Relaxed structures: P213 RhSi(110) on F-43m ZnS(110)

2 cells of RhSi(110) on 3 of ZnS(110), with [1-10] along [1-1-2]; the film is strained by −0.6% and −0.6% in the plane and +0.7% along its normal. The learned potential PET-MAD placed the film on the substrate, for up to three pairs of terminations. DFT then relaxed up to 6 Å on each side of the interface, with the rest of the substrate held and the rest of the film rigid, and the same atoms of each slab alone.

The interface (32 Rh, 30 S, 32 Si and 30 Zn atoms), relaxed in r2SCAN+rVV10:
124
Lattice="3.7975 5.3705 0 -7.595 5.3705 0 0 0 44.8" pbc="T T F"
S -3.799 4.121 6.707
S -0.002 4.121 6.707
S -3.799 9.491 6.707
Zn -1.902 3.067 7.272
Zn 1.896 3.067 7.272
Zn -1.902 8.438 7.272
Zn -3.796 5.366 8.647
Zn 0.002 5.366 8.647
Zn -3.796 10.737 8.647
S -1.898 1.343 8.749
S -5.695 6.714 8.749
S -1.898 6.714 8.749
S -3.796 4.047 10.606
S 0.001 4.047 10.606
S -3.796 9.418 10.606
Zn -1.898 2.696 10.655
Zn 1.9 2.696 10.655
Zn -1.898 8.066 10.655
Zn 0 0 12.526
S -1.899 1.343 12.526
Zn -3.798 5.37 12.526
Zn 0 5.37 12.526
S -5.696 6.713 12.526
S -1.899 6.713 12.526
Zn -1.899 2.685 14.425
Zn 1.899 2.685 14.425
S -3.797 4.028 14.425
S 0 4.028 14.425
Zn -1.899 8.056 14.425
S -3.798 9.398 14.425
Zn 0 0 16.323
S -1.899 1.343 16.323
Zn -3.798 5.37 16.323
Zn 0 5.37 16.323
S -5.696 6.713 16.323
S -1.899 6.713 16.323
Zn -1.899 2.685 18.222
Zn 1.899 2.685 18.222
S -3.797 4.028 18.222
S 0 4.028 18.222
Zn -1.899 8.056 18.222
S -3.798 9.398 18.222
Zn 0.029 0.055 20.076
Zn -3.839 5.344 20.132
S -1.923 6.651 20.082
S 1.888 6.702 20.128
S -5.676 6.752 20.116
Zn -0.004 5.338 20.168
Zn -1.901 2.739 21.966
S -3.886 3.937 21.976
Zn -1.988 7.995 21.952
Zn -5.633 8.092 22.017
S -3.765 9.483 21.973
S 0.015 3.996 22.087
S -2.063 6.392 23.692
Zn -6.932 5.181 23.888
S -5.493 6.938 23.944
Zn -3.987 5.149 23.996
S 1.363 6.961 23.986
Zn -0.12 5.014 24.223
Si -1.219 1.069 25.637
Si -5.322 3.8 25.589
Si -2.225 6.454 25.944
Si 1.546 3.78 26.125
Rh -0.004 7.353 26.175
Rh -3.771 9.949 26.189
Rh -0.579 4.668 26.728
Rh -4.37 7.311 26.718
Rh -3.526 4.689 26.904
Rh 0.294 1.997 27.114
Si -2.005 2.915 27.585
Si -5.757 5.565 27.615
Rh 1.82 5.764 27.795
Rh -2.002 8.455 27.799
Si -0.44 6.509 28.348
Si -4.271 9.134 28.406
Si -3.341 6.502 28.741
Si 0.474 3.826 28.775
Rh -1.843 4.665 29.331
Si -0.363 1.132 29.426
Si -4.154 3.811 29.401
Rh -5.615 7.311 29.388
Rh -2.595 1.977 30.05
Rh -6.387 4.648 30.066
Rh 2.144 4.647 30.417
Rh -1.648 7.325 30.398
Rh -0.127 3.021 31.044
Si -0.117 5.518 31.046
Rh -3.925 5.706 31.044
Si -3.914 8.203 31.046
Si -2.378 3.837 31.653
Si -6.175 6.522 31.653
Si -1.43 1.15 32.099
Si -5.228 3.835 32.099
Si 1.528 3.824 32.703
Si -2.27 6.509 32.703
Rh 0.088 7.348 32.705
Rh -3.71 10.034 32.705
Rh -0.691 4.665 33.314
Rh -4.488 7.351 33.314
Rh 0.252 1.974 33.687
Rh -3.545 4.66 33.687
Si -2.011 2.812 34.35
Si -5.809 5.497 34.35
Rh 1.776 5.729 34.344
Rh -2.022 8.414 34.344
Si -0.446 6.522 34.967
Si -4.243 9.207 34.967
Si 0.488 3.797 35.387
Si -3.31 6.482 35.387
Rh -1.829 4.593 35.904
Rh -5.626 7.279 35.904
Si -0.395 1.091 36.184
Si -4.192 3.777 36.184
Rh -2.572 1.956 36.73
Rh -6.369 4.641 36.73
Rh 2.197 4.542 36.923
Rh -1.601 7.227 36.923
Si -0.044 5.479 37.535
Si -3.842 8.165 37.535
Rh -0.121 3.081 37.608
Rh -3.919 5.766 37.608
Si -2.358 3.915 38.135
Si -6.155 6.601 38.135

The strained slab of P213 RhSi(110) alone (32 Rh and 32 Si atoms), relaxed in r2SCAN+rVV10:
64
Lattice="3.7975 5.3705 0 -7.595 5.3705 0 0 0 25.6" pbc="T T F"
Si -1.527 1.084 6.516
Si -5.324 3.769 6.515
Si 1.571 3.76 7.052
Si -2.227 6.445 7.051
Rh 0.032 7.331 7.055
Rh -3.766 10.016 7.055
Rh -0.575 4.665 7.738
Rh -4.373 7.35 7.738
Rh 0.261 1.964 7.932
Rh -3.536 4.649 7.931
Si -1.992 2.891 8.467
Si -5.789 5.576 8.467
Rh 1.821 5.753 8.759
Rh -1.976 8.438 8.759
Si -0.464 6.515 9.263
Si -4.261 9.2 9.263
Si 0.468 3.795 9.686
Si -3.33 6.48 9.686
Si -0.354 1.132 10.321
Si -4.151 3.817 10.321
Rh -1.844 4.644 10.316
Rh -5.642 7.33 10.316
Rh -2.604 1.959 10.978
Rh -6.402 4.644 10.978
Rh 2.135 4.638 11.348
Rh -1.662 7.323 11.348
Rh -0.137 3.018 11.97
Si -0.126 5.516 11.972
Rh -3.934 5.704 11.97
Si -3.924 8.201 11.972
Si -2.387 3.834 12.579
Si -6.184 6.519 12.579
Si -1.439 1.147 13.025
Si -5.237 3.833 13.025
Si 1.518 3.821 13.629
Si -2.279 6.507 13.629
Rh 0.078 7.346 13.631
Rh -3.719 10.031 13.631
Rh -0.7 4.663 14.24
Rh -4.498 7.348 14.24
Rh 0.243 1.972 14.613
Rh -3.555 4.657 14.613
Si -2.021 2.809 15.276
Si -5.818 5.495 15.276
Rh 1.767 5.726 15.27
Rh -2.031 8.412 15.27
Si -0.455 6.52 15.893
Si -4.253 9.205 15.893
Si 0.479 3.795 16.313
Si -3.319 6.48 16.313
Rh -1.838 4.591 16.83
Rh -5.636 7.276 16.83
Si -0.404 1.089 17.11
Si -4.202 3.774 17.11
Rh -2.581 1.954 17.656
Rh -6.379 4.639 17.656
Rh 2.187 4.54 17.849
Rh -1.61 7.225 17.849
Rh -0.131 3.078 18.534
Si -0.054 5.477 18.461
Rh -3.928 5.763 18.534
Si -3.851 8.162 18.461
Si -2.367 3.913 19.061
Si -6.165 6.598 19.061
